Relaxed structures from a DFT study of Au on Mo's site at the 1/2⟨111⟩ screw dislocation in Mo (Im-3m)

They can include metastable forms and reference structures, such as a clean host or a free molecule. Learned potentials proposed many of the starting structures, and made any amorphous part.

The defect in the dipole's cell (AuMo692), relaxed in PBEsol with the first 510 atoms held:
693
Lattice="26.8772 -24.396 1.3538 26.8772 24.396 -1.3538 0 0 8.1315" pbc="T T T"
Mo 27.551 21.079 -1.038
Mo 37.763 12.198 -0.619
Mo 14.741 12.197 -0.55
Mo 18.612 9.994 -0.378
Mo 18.611 14.401 -0.379
Mo 33.944 14.419 -0.445
Mo 18.619 5.584 -0.28
Mo 22.465 7.778 -0.258
Mo 30.125 7.75 -0.296
Mo 26.304 9.98 -0.275
Mo 22.466 12.197 -0.3
Mo 30.128 12.197 -0.337
Mo 26.304 14.414 -0.275
Mo 22.464 16.616 -0.258
Mo 30.125 16.645 -0.294
Mo 26.291 5.543 -0.197
Mo 26.291 18.851 -0.195
Mo 30.104 21.093 -0.162
Mo 18.591 1.157 -0.052
Mo 9.552 3.385 -0.087
Mo 22.445 3.35 -0.132
Mo 26.25 1.105 -0.048
Mo 26.25 23.29 -0.046
Mo 9.573 7.785 0.066
Mo 18.54 -3.298 0.217
Mo 14.756 -1.093 0.219
Mo 13.46 5.582 0.335
Mo 13.452 9.99 0.295
Mo 36.489 14.414 0.348
Mo 4.481 -1.073 0.375
Mo 50.574 -1.123 0.409
Mo 14.707 -5.544 0.492
Mo 8.275 1.167 0.533
Mo 17.328 7.789 0.514
Mo 17.321 12.197 0.467
Mo 32.672 12.197 0.495
Mo 32.671 16.646 0.538
Mo 37.745 -9.991 0.606
Mo 4.43 3.369 0.609
Mo 21.183 9.991 0.593
Mo 28.854 9.975 0.601
Mo 25.027 12.197 0.622
Mo 21.183 14.403 0.593
Mo 28.854 14.42 0.602
Mo 10.887 -7.77 0.749
Mo 13.476 1.164 0.683
Mo 17.332 3.379 0.684
Mo 28.844 5.531 0.683
Mo 21.181 5.573 0.682
Mo 25.023 7.767 0.661
Mo 25.022 16.627 0.661
Mo 21.18 18.821 0.681
Mo 28.843 18.864 0.685
Mo 10.882 -3.336 0.824
Mo 24.998 3.333 0.777
Mo 8.274 5.585 0.841
Mo 24.997 21.062 0.779
Mo 24.946 -1.106 0.948
Mo 21.143 1.14 0.86
Mo 7.066 -5.528 0.996
Mo 28.752 -3.35 1.032
Mo 17.288 -1.068 1.019
Mo 24.905 -18.852 1.096
Mo 24.905 -5.544 1.097
Mo 21.092 -3.304 1.065
Mo 12.16 3.405 1.129
Mo 12.16 7.783 1.13
Mo 32.578 -18.811 1.182
Mo 21.071 -16.646 1.194
Mo 28.732 -16.617 1.158
Mo 24.893 -14.415 1.175
Mo 21.069 -12.198 1.237
Mo 28.731 -12.198 1.2
Mo 24.893 -9.98 1.175
Mo 21.071 -7.75 1.196
Mo 28.732 -7.779 1.159
Mo 49.321 -3.351 1.222
Mo 7.031 -1.067 1.238
Mo 32.585 -14.402 1.279
Mo 17.252 -9.977 1.346
Mo 32.585 -9.994 1.279
Mo 17.254 -5.528 1.26
Mo 16.033 9.992 1.327
Mo 35.216 12.198 1.302
Mo 16.033 14.403 1.326
Mo 35.217 16.638 1.335
Mo 36.455 -12.198 1.45
Mo 13.438 -3.337 1.432
Mo 3.176 1.141 1.397
Mo 16.046 5.584 1.418
Mo 31.4 9.973 1.448
Mo 31.4 14.422 1.449
Mo 13.434 -12.198 1.52
Mo 13.433 -7.771 1.506
Mo 19.9 7.787 1.502
Mo 23.747 9.985 1.53
Mo 19.897 12.197 1.456
Mo 27.58 12.197 1.513
Mo 23.747 14.409 1.53
Mo 19.899 16.607 1.502
Mo 31.394 18.871 1.538
Mo 40.328 -9.991 1.648
Mo 10.846 1.166 1.581
Mo 6.988 3.379 1.576
Mo 19.891 3.368 1.649
Mo 23.737 5.558 1.61
Mo 27.576 7.757 1.552
Mo 27.576 16.637 1.553
Mo 23.736 18.836 1.611
Mo 16.045 1.166 1.726
Mo 27.551 3.316 1.671
Mo 27.551 21.079 1.672
Mo 27.5 -23.273 1.845
Mo 9.613 -5.544 1.763
Mo 27.5 -1.123 1.845
Mo 23.697 1.122 1.766
Mo 23.645 -21.079 1.938
Mo 23.645 -3.317 1.94
Mo 19.838 -1.074 1.882
Mo 10.861 5.582 1.923
Mo 27.46 -18.837 2
Mo 27.46 -5.559 2.001
Mo 5.78 -3.297 2.04
Mo 9.564 -1.092 2.039
Mo 23.621 -16.638 2.058
Mo 31.297 -16.608 2.109
Mo 27.449 -14.409 2.081
Mo 23.616 -12.198 2.098
Mo 27.449 -9.986 2.081
Mo 23.62 -7.758 2.059
Mo 31.297 -7.788 2.109
Mo 19.802 -5.525 2.075
Mo 15.989 -3.308 2.129
Mo 37.763 12.198 2.091
Mo 19.796 -14.423 2.162
Mo 31.3 -12.198 2.155
Mo 19.796 -9.974 2.163
Mo 1.927 -1.089 2.201
Mo 14.747 7.785 2.193
Mo 14.741 12.197 2.161
Mo 35.164 -14.403 2.285
Mo 15.981 -12.198 2.309
Mo 35.163 -9.993 2.284
Mo 15.98 -7.759 2.277
Mo 51.823 1.105 2.303
Mo 5.729 1.157 2.31
Mo 14.768 3.384 2.347
Mo 18.612 9.994 2.332
Mo 18.611 14.401 2.332
Mo 33.944 14.419 2.266
Mo 18.619 5.584 2.431
Mo 30.125 7.75 2.415
Mo 26.304 9.98 2.436
Mo 22.466 12.197 2.411
Mo 30.128 12.197 2.373
Mo 26.304 14.414 2.436
Mo 30.125 16.645 2.417
Mo 39.037 -12.198 2.483
Mo 12.16 -9.986 2.483
Mo 12.16 -5.555 2.483
Mo 12.159 -1.109 2.486
Mo 26.291 5.543 2.514
Mo 22.465 7.778 2.452
Mo 22.464 16.616 2.452
Mo 26.291 18.851 2.515
Mo 30.104 21.093 2.549
Mo 9.552 3.385 2.624
Mo 22.445 3.35 2.579
Mo 26.25 1.105 2.663
Mo 18.591 1.157 2.659
Mo 26.25 23.29 2.665
Mo 26.199 -21.062 2.832
Mo 8.331 -3.307 2.838
Mo 26.198 -3.333 2.834
Mo 22.392 -1.089 2.766
Mo 9.573 7.785 2.777
Mo 22.353 -18.865 2.926
Mo 30.016 -18.822 2.929
Mo 26.174 -16.628 2.949
Mo 26.174 -7.768 2.95
Mo 30.016 -5.574 2.929
Mo 22.352 -5.531 2.928
Mo 18.54 -3.298 2.928
Mo 14.756 -1.093 2.93
Mo 22.342 -14.42 3.009
Mo 30.013 -14.404 3.018
Mo 26.17 -12.198 2.989
Mo 22.342 -9.975 3.01
Mo 30.013 -9.992 3.018
Mo 13.46 5.582 3.046
Mo 13.452 9.99 3.005
Mo 33.869 -16.606 3.099
Mo 18.525 -12.198 3.116
Mo 33.875 -12.198 3.144
Mo 18.525 -7.75 3.074
Mo 4.481 -1.073 3.086
Mo 50.574 -1.123 3.12
Mo 36.489 14.414 3.059
Mo 14.707 -5.544 3.203
Mo 8.275 1.167 3.243
Mo 17.328 7.789 3.224
Mo 17.321 12.197 3.178
Mo 32.672 12.197 3.205
Mo 32.671 16.646 3.249
Mo 37.745 -14.406 3.317
Mo 14.708 -9.982 3.263
Mo 37.745 -9.991 3.316
Mo 4.43 3.369 3.32
Mo 21.183 9.991 3.303
Mo 28.854 9.975 3.312
Mo 25.027 12.197 3.332
Mo 21.183 14.403 3.303
Mo 28.854 14.42 3.313
Mo 13.476 1.164 3.394
Mo 17.332 3.379 3.394
Mo 28.844 5.531 3.393
Mo 21.181 5.573 3.393
Mo 25.023 7.767 3.371
Mo 25.022 16.627 3.372
Mo 21.18 18.821 3.392
Mo 28.844 18.864 3.396
Mo 10.887 -7.77 3.459
Mo 10.882 -3.336 3.535
Mo 24.998 3.333 3.488
Mo 24.997 21.062 3.489
Mo 21.143 1.14 3.571
Mo 8.274 5.585 3.552
Mo 28.753 -21.045 3.743
Mo 7.066 -5.528 3.707
Mo 28.752 -3.35 3.743
Mo 17.288 -1.068 3.73
Mo 24.946 -1.106 3.658
Mo 24.905 -18.852 3.806
Mo 24.905 -5.544 3.808
Mo 21.092 -3.304 3.775
Mo 12.16 3.405 3.839
Mo 12.16 7.783 3.84
Mo 32.578 -18.811 3.893
Mo 21.071 -16.646 3.905
Mo 28.732 -16.617 3.869
Mo 24.893 -14.415 3.885
Mo 21.069 -12.198 3.948
Mo 28.731 -12.198 3.911
Mo 24.893 -9.98 3.886
Mo 21.071 -7.75 3.906
Mo 28.732 -7.779 3.869
Mo 49.321 -3.351 3.932
Mo 7.031 -1.067 3.949
Mo 32.585 -14.402 3.989
Mo 32.585 -9.994 3.989
Mo 17.254 -5.528 3.97
Mo 16.033 9.992 4.037
Mo 35.216 12.198 4.013
Mo 16.033 14.403 4.036
Mo 35.217 16.638 4.045
Mo 17.253 -9.977 4.056
Mo 13.438 -3.337 4.143
Mo 3.176 1.141 4.108
Mo 16.046 5.584 4.129
Mo 13.434 -12.198 4.23
Mo 36.455 -12.198 4.161
Mo 13.433 -7.771 4.217
Mo 19.9 7.787 4.213
Mo 23.747 9.985 4.24
Mo 31.4 9.973 4.158
Mo 19.897 12.197 4.166
Mo 27.58 12.197 4.223
Mo 23.747 14.409 4.24
Mo 31.4 14.422 4.159
Mo 19.899 16.607 4.212
Mo 31.394 18.871 4.248
Mo 10.846 1.166 4.292
Mo 6.988 3.379 4.286
Mo 23.737 5.558 4.321
Mo 27.576 7.757 4.262
Mo 27.576 16.637 4.264
Mo 23.736 18.836 4.321
Mo 40.328 -9.991 4.359
Mo 16.045 1.166 4.437
Mo 27.551 3.316 4.381
Mo 19.891 3.368 4.359
Mo 27.551 21.079 4.383
Mo 9.613 -5.544 4.473
Mo 23.697 1.122 4.476
Mo 27.5 -23.273 4.556
Mo 23.645 -21.079 4.649
Mo 19.838 -1.074 4.593
Mo 27.5 -1.123 4.556
Mo 10.861 5.582 4.634
Mo 27.46 -18.837 4.71
Mo 27.46 -5.559 4.711
Mo 23.645 -3.317 4.651
Mo 9.564 -1.092 4.749
Mo 23.621 -16.638 4.768
Mo 31.297 -16.608 4.82
Mo 27.449 -14.409 4.792
Mo 23.616 -12.198 4.809
Mo 27.449 -9.986 4.792
Mo 23.62 -7.758 4.77
Mo 31.297 -7.788 4.819
Mo 19.802 -5.525 4.785
Mo 5.78 -3.298 4.751
Mo 15.989 -3.308 4.839
Mo 37.763 12.198 4.802
Mo 19.796 -14.423 4.873
Mo 31.3 -12.198 4.865
Mo 19.796 -9.974 4.874
Mo 1.927 -1.089 4.911
Mo 14.747 7.785 4.903
Mo 14.741 12.197 4.871
Mo 35.164 -14.403 4.996
Mo 15.981 -12.198 5.019
Mo 35.163 -9.993 4.995
Mo 15.98 -7.759 4.987
Mo 51.823 1.105 5.013
Mo 5.729 1.157 5.021
Mo 18.612 9.994 5.043
Mo 18.611 14.401 5.042
Mo 33.944 14.419 4.976
Mo 14.768 3.384 5.058
Mo 18.619 5.584 5.141
Mo 30.125 7.75 5.125
Mo 26.304 9.98 5.146
Mo 22.466 12.197 5.121
Mo 30.128 12.197 5.084
Mo 26.304 14.414 5.146
Mo 30.125 16.645 5.127
Mo 39.037 -12.198 5.193
Mo 12.16 -9.986 5.193
Mo 12.16 -5.555 5.193
Mo 12.159 -1.109 5.196
Mo 26.291 5.543 5.224
Mo 22.465 7.778 5.163
Mo 22.464 16.616 5.163
Mo 26.291 18.851 5.226
Mo 9.552 3.385 5.334
Mo 22.445 3.35 5.289
Mo 30.104 21.093 5.259
Mo 26.25 1.105 5.373
Mo 18.591 1.157 5.369
Mo 26.25 23.29 5.375
Mo 26.199 -21.062 5.543
Mo 8.331 -3.307 5.549
Mo 26.198 -3.333 5.544
Mo 22.392 -1.089 5.476
Mo 9.573 7.785 5.487
Mo 22.353 -18.865 5.636
Mo 30.016 -18.822 5.64
Mo 30.016 -5.574 5.639
Mo 22.352 -5.531 5.639
Mo 18.54 -3.298 5.638
Mo 14.756 -1.093 5.64
Mo 26.174 -16.628 5.66
Mo 22.342 -14.42 5.719
Mo 30.013 -14.404 5.729
Mo 26.17 -12.198 5.7
Mo 22.342 -9.975 5.72
Mo 30.013 -9.992 5.729
Mo 26.174 -7.768 5.661
Mo 13.452 9.99 5.716
Mo 33.869 -16.606 5.809
Mo 18.525 -12.198 5.827
Mo 18.525 -7.75 5.785
Mo 4.481 -1.073 5.796
Mo 50.574 -1.123 5.83
Mo 13.46 5.582 5.756
Mo 36.489 14.414 5.769
Mo 33.875 -12.198 5.854
Mo 14.707 -5.544 5.913
Mo 17.328 7.789 5.935
Mo 17.321 12.197 5.888
Mo 32.672 12.197 5.916
Mo 37.745 -14.406 6.027
Mo 14.708 -9.982 5.973
Mo 37.745 -9.991 6.027
Mo 8.275 1.167 5.954
Mo 4.43 3.369 6.03
Mo 21.183 9.991 6.014
Mo 28.854 9.975 6.022
Mo 25.027 12.197 6.043
Mo 21.183 14.403 6.014
Mo 28.854 14.42 6.024
Mo 32.671 16.646 5.96
Mo 13.476 1.164 6.105
Mo 17.332 3.379 6.105
Mo 28.844 5.531 6.104
Mo 21.181 5.573 6.103
Mo 25.023 7.767 6.082
Mo 25.022 16.627 6.083
Mo 21.18 18.821 6.103
Mo 28.844 18.864 6.107
Mo 10.887 -7.77 6.17
Mo 10.882 -3.336 6.245
Mo 24.998 3.333 6.198
Mo 24.997 21.062 6.2
Mo 21.143 1.14 6.281
Mo 8.274 5.585 6.262
Mo 7.066 -5.528 6.417
Mo 17.288 -1.068 6.44
Mo 24.946 -1.106 6.369
Mo 28.753 -21.045 6.454
Mo 24.905 -18.852 6.517
Mo 24.905 -5.544 6.518
Mo 28.752 -3.35 6.453
Mo 21.092 -3.304 6.486
Mo 32.578 -18.811 6.603
Mo 21.071 -16.646 6.615
Mo 28.732 -16.617 6.579
Mo 24.893 -14.415 6.596
Mo 28.731 -12.198 6.621
Mo 24.893 -9.98 6.596
Mo 21.071 -7.75 6.617
Mo 28.732 -7.779 6.58
Mo 49.321 -3.351 6.643
Mo 12.16 3.405 6.55
Mo 12.16 7.783 6.551
Mo 32.585 -14.402 6.7
Mo 21.069 -12.198 6.658
Mo 32.585 -9.994 6.7
Mo 17.254 -5.528 6.681
Mo 7.031 -1.067 6.659
Mo 16.033 9.992 6.748
Mo 35.216 12.198 6.724
Mo 16.033 14.403 6.747
Mo 17.253 -9.977 6.767
Mo 3.176 1.141 6.819
Mo 16.046 5.584 6.839
Mo 35.217 16.638 6.756
Mo 13.434 -12.198 6.941
Mo 36.455 -12.198 6.871
Mo 13.433 -7.771 6.927
Mo 13.438 -3.337 6.854
Mo 19.9 7.787 6.924
Mo 31.4 9.973 6.869
Mo 19.897 12.197 6.877
Mo 27.58 12.197 6.934
Mo 31.4 14.422 6.87
Mo 19.899 16.607 6.923
Mo 10.846 1.166 7.003
Mo 6.988 3.379 6.997
Mo 23.737 5.558 7.032
Mo 27.576 7.757 6.973
Mo 23.747 9.985 6.951
Mo 23.747 14.409 6.951
Mo 27.576 16.637 6.974
Mo 23.736 18.836 7.032
Mo 31.394 18.871 6.959
Mo 40.328 -9.991 7.069
Mo 16.045 1.166 7.148
Mo 27.551 3.316 7.092
Mo 19.891 3.368 7.07
Mo 9.613 -5.544 7.184
Mo 23.697 1.122 7.187
Mo 27.5 -23.273 7.266
Mo 19.838 -1.074 7.304
Mo 27.5 -1.123 7.266
Mo 10.861 5.582 7.345
Mo 23.645 -21.079 7.359
Mo 27.46 -18.837 7.421
Mo 27.46 -5.559 7.421
Mo 23.645 -3.317 7.361
Mo 23.621 -16.638 7.479
Mo 31.297 -16.608 7.53
Mo 27.449 -14.409 7.502
Mo 23.616 -12.198 7.519
Mo 27.449 -9.986 7.502
Mo 23.62 -7.758 7.48
Mo 31.297 -7.788 7.529
Mo 19.802 -5.525 7.496
Mo 5.78 -3.297 7.462
Mo 15.989 -3.308 7.55
Mo 9.564 -1.092 7.46
Mo 19.796 -14.423 7.583
Mo 31.3 -12.198 7.575
Mo 19.796 -9.974 7.584
Mo 1.927 -1.089 7.622
Mo 14.747 7.785 7.614
Mo 35.164 -14.403 7.705
Mo 15.981 -12.198 7.729
Mo 35.163 -9.993 7.705
Mo 15.98 -7.759 7.698
Mo 51.823 1.105 7.724
Mo 5.729 1.157 7.732
Mo 14.768 3.384 7.769
Mo 39.037 -12.198 7.903
Mo 12.16 -9.986 7.904
Mo 12.16 -5.555 7.904
Mo 12.159 -1.109 7.907
Mo 22.392 -1.089 8.187
Mo 26.199 -21.062 8.253
Mo 22.353 -18.865 8.346
Mo 30.016 -5.574 8.349
Mo 22.352 -5.531 8.349
Mo 8.33 -3.307 8.26
Mo 26.198 -3.333 8.254
Mo 30.016 -18.822 8.35
Mo 26.174 -16.628 8.37
Mo 22.342 -14.42 8.429
Mo 30.013 -14.404 8.439
Mo 26.17 -12.198 8.41
Mo 22.342 -9.975 8.43
Mo 30.013 -9.992 8.439
Mo 26.174 -7.768 8.371
Mo 33.869 -16.606 8.519
Mo 18.525 -12.198 8.537
Mo 18.525 -7.75 8.495
Mo 33.875 -12.198 8.564
Mo 37.745 -14.406 8.737
Mo 14.708 -9.982 8.684
Mo 28.753 -21.045 9.164
Mo 33.946 9.974 -0.441
Mo 30.099 3.304 -0.156
Mo 44.134 5.526 -0.113
Mo 40.396 3.322 -0.007
Mo 40.309 7.76 0.148
Mo 33.864 -3.379 0.229
Mo 37.72 -1.111 0.232
Mo 46.767 -3.371 0.284
Mo 42.936 -1.167 0.336
Mo 36.495 5.525 0.427
Mo 36.492 9.978 0.353
Mo 46.727 1.071 0.511
Mo 32.674 7.749 0.543
Mo 37.739 -5.572 0.569
Mo 32.645 3.297 0.703
Mo 42.903 3.304 0.726
Mo 46.683 5.525 0.71
Mo 41.621 -7.782 0.831
Mo 36.366 1.084 0.772
Mo 28.799 1.088 0.851
Mo 42.855 7.754 0.912
Mo 41.639 -3.362 0.982
Mo 32.599 -1.161 0.969
Mo 45.494 -5.587 1.068
Au 39.035 1.171 1.134
Mo 39.036 5.536 1.129
Mo 39.037 9.981 1.129
Mo 32.58 -5.585 1.184
Mo 17.251 -14.42 1.342
Mo 36.435 -3.36 1.268
Mo 45.475 -1.162 1.283
Mo 35.219 7.755 1.345
Mo 36.453 -7.782 1.421
Mo 49.275 1.087 1.403
Mo 41.707 1.081 1.476
Mo 35.171 3.305 1.528
Mo 31.392 5.526 1.545
Mo 45.428 3.296 1.55
Mo 40.335 -5.573 1.683
Mo 31.347 1.072 1.742
Mo 41.578 5.524 1.829
Mo 44.202 -7.789 1.863
Mo 35.139 -1.166 1.915
Mo 41.582 9.978 1.905
Mo 31.306 -3.37 1.969
Mo 44.21 -3.379 2.023
Mo 40.354 -1.113 2.016
Mo 37.765 7.76 2.11
Mo 35.155 -5.581 2.199
Mo 48.027 -1.145 2.206
Mo 44.187 1.063 2.343
Mo 37.677 3.325 2.264
Mo 33.946 9.976 2.269
Mo 47.974 3.304 2.411
Mo 33.94 5.526 2.369
Mo 39.037 -7.779 2.481
Mo 39.049 -3.384 2.485
Mo 33.873 1.063 2.631
Mo 30.099 3.304 2.555
Mo 44.129 5.524 2.597
Mo 40.286 3.282 2.724
Mo 42.918 -5.581 2.761
Mo 30.05 -1.143 2.758
Mo 33.866 -3.38 2.936
Mo 40.307 7.759 2.856
Mo 46.768 -3.372 2.995
Mo 37.723 -1.165 2.967
Mo 42.919 -1.166 3.043
Mo 18.523 -16.648 3.066
Mo 33.871 -7.789 3.1
Mo 36.479 5.552 3.143
Mo 36.49 9.98 3.063
Mo 46.727 1.071 3.221
Mo 37.739 -5.57 3.275
Mo 32.673 7.75 3.255
Mo 32.642 3.297 3.419
Mo 42.868 3.299 3.439
Mo 46.681 5.524 3.42
Mo 41.622 -7.784 3.542
Mo 36.371 1.071 3.483
Mo 28.8 1.088 3.562
Mo 42.852 7.752 3.621
Mo 41.643 -3.377 3.684
Mo 32.597 -1.159 3.682
Mo 45.493 -5.586 3.778
Mo 39.031 5.537 3.836
Mo 39.036 9.982 3.839
Mo 32.581 -5.585 3.895
Mo 38.935 1.116 3.916
Mo 36.43 -3.376 3.981
Mo 45.477 -1.162 3.991
Mo 17.251 -14.422 4.052
Mo 36.452 -7.783 4.131
Mo 49.272 1.087 4.114
Mo 35.219 7.756 4.058
Mo 41.613 1.082 4.206
Mo 35.185 3.304 4.241
Mo 45.422 3.294 4.257
Mo 31.392 5.526 4.256
Mo 40.336 -5.578 4.397
Mo 31.346 1.072 4.457
Mo 41.576 5.523 4.528
Mo 44.202 -7.789 4.574
Mo 35.137 -1.177 4.635
Mo 41.582 9.979 4.614
Mo 31.306 -3.37 4.679
Mo 44.207 -3.38 4.733
Mo 40.362 -1.163 4.711
Mo 37.765 7.764 4.823
Mo 35.155 -5.583 4.909
Mo 48.026 -1.145 4.917
Mo 37.737 3.332 4.94
Mo 44.177 1.06 5.039
Mo 33.947 9.974 4.98
Mo 47.974 3.304 5.12
Mo 33.941 5.528 5.082
Mo 39.037 -7.779 5.192
Mo 39.037 -3.393 5.192
Mo 33.897 1.06 5.345
Mo 30.099 3.305 5.266
Mo 44.132 5.528 5.305
Mo 40.337 3.331 5.449
Mo 42.918 -5.584 5.474
Mo 30.049 -1.144 5.468
Mo 40.309 7.763 5.567
Mo 33.867 -3.38 5.65
Mo 46.767 -3.371 5.706
Mo 37.711 -1.163 5.67
Mo 42.938 -1.178 5.747
Mo 18.524 -16.647 5.775
Mo 33.871 -7.789 5.81
Mo 36.492 9.979 5.775
Mo 46.728 1.071 5.928
Mo 36.497 5.523 5.861
Mo 37.737 -5.578 5.986
Mo 32.672 7.75 5.966
Mo 32.652 3.295 6.128
Mo 42.889 3.303 6.144
Mo 46.682 5.525 6.13
Mo 36.461 1.084 6.176
Mo 41.622 -7.783 6.253
Mo 28.802 1.087 6.273
Mo 42.854 7.755 6.33
Mo 41.643 -3.377 6.401
Mo 32.597 -1.161 6.393
Mo 45.493 -5.586 6.489
Mo 39.135 1.116 6.482
Mo 32.58 -5.585 6.605
Mo 39.043 5.538 6.553
Mo 39.038 9.982 6.55
Mo 36.431 -3.376 6.698
Mo 45.477 -1.16 6.702
Mo 17.25 -14.422 6.762
Mo 36.452 -7.783 6.842
Mo 49.274 1.088 6.825
Mo 35.221 7.753 6.767
Mo 41.703 1.068 6.898
Mo 35.205 3.3 6.946
Mo 45.431 3.296 6.966
Mo 31.393 5.525 6.966
Mo 40.334 -5.57 7.109
Mo 31.347 1.072 7.163
Mo 41.594 5.551 7.245
Mo 44.203 -7.79 7.284
Mo 35.155 -1.165 7.339
Mo 41.584 9.98 7.326
Mo 31.305 -3.371 7.389
Mo 44.207 -3.38 7.447
Mo 40.351 -1.168 7.412
Mo 37.767 7.759 7.533
Mo 35.155 -5.58 7.622
Mo 48.024 -1.144 7.627
Mo 37.788 3.283 7.665
Mo 44.201 1.062 7.753
Mo 47.975 3.303 7.831
Mo 33.944 5.525 7.791
Mo 39.037 -7.779 7.902
Mo 39.025 -3.385 7.899
Mo 33.886 1.064 8.041
Mo 42.918 -5.582 8.184
Mo 30.048 -1.144 8.179
Mo 18.524 -16.647 8.486
Mo 33.872 -7.788 8.521
